Relaxed surfaces of Ba6Ti4O15 (Pm)

Miller indices refer to the conventional cell with roughly a = 22.0 Å, b = 4.0 Å, c = 4.0 Å, beta = 90.2°. A slab's termination, or an adsorbate's site, needn't be the most stable one. Unless it was free, the lattice is the bulk crystal's, which may come from another functional.

A (100) slab (12 Ba, 30 O and 8 Ti atoms), relaxed in r2SCAN+rVV10 with the first 24 atoms held:
50
Lattice="3.9834 0 0 0 7.9562 0 0 0 35.741" pbc="T T F"
O 2.157 0 13.927
O 0.153 1.989 13.926
Ti 2.201 1.989 13.868
O 2.157 3.978 13.927
O 0.153 5.967 13.926
Ti 2.201 5.967 13.868
Ba 0.182 0 15.76
Ba 0.182 3.978 15.76
O 2.157 1.989 15.943
O 2.157 5.967 15.943
O 0.155 0 18.625
Ba 2.175 1.989 18.566
O 0.155 3.978 18.625
Ba 2.175 5.967 18.566
Ti 0.218 0 20.48
Ti 0.218 3.978 20.48
O 2.122 0 20.577
O 0.148 1.989 20.571
O 2.122 3.978 20.577
O 0.148 5.967 20.571
O 0.145 0 22.638
Ba 2.173 1.989 22.577
O 0.145 3.978 22.638
Ba 2.173 5.967 22.577
O 2.165 1.989 7.934
O 2.165 5.967 7.934
Ba 0.177 0 7.969
Ba 0.177 3.978 7.969
Ti 2.171 1.989 9.819
Ti 2.171 5.967 9.819
O 2.168 0 9.859
O 0.174 1.989 9.859
O 2.168 3.978 9.859
O 0.174 5.967 9.859
Ba 0.183 0 11.885
O 2.161 1.989 11.911
Ba 0.183 3.978 11.885
O 2.161 5.967 11.911
Ti 0.246 0.057 24.537
O 0.119 1.948 24.55
Ti 0.257 4.033 24.541
O 2.08 3.951 24.655
O 0.131 5.927 24.678
O 2.079 7.93 24.663
O 3.94 0.236 26.583
O 3.928 3.71 26.556
Ba 1.935 1.984 26.785
Ba 2.574 5.962 26.929
O 0.689 4.259 27.669
O 0.691 7.654 27.703

A (100) slab (6 Ba, 15 O and 4 Ti atoms), relaxed in r2SCAN+rVV10 with the first 11 atoms held:
25
Lattice="3.9781 0 0 0 3.9834 0 0 0 35.7011" pbc="T T F"
Ti 0 0.075 13.844
O 1.989 3.956 13.932
O 0 1.935 14.008
O 0 3.768 15.921
Ba 1.989 1.945 16.055
O 0 0.537 17.175
Ba 0 0.18 19.758
O 1.989 2.167 19.796
Ti 1.989 2.187 21.642
O 1.989 0.165 21.736
O 0 2.163 21.734
O 0 0.01 7.957
Ba 1.989 2.005 7.992
Ti 0 0.016 9.825
O 1.989 0.013 9.884
O 0 2.002 9.889
O 0 0.001 11.95
Ba 1.989 2.017 11.934
Ba 0 0.182 23.719
O 1.989 2.162 23.757
O 1.989 0.164 25.762
O 0 2.162 25.761
Ti 1.989 2.187 25.757
Ba 0 0.184 27.643
O 1.989 2.16 27.682
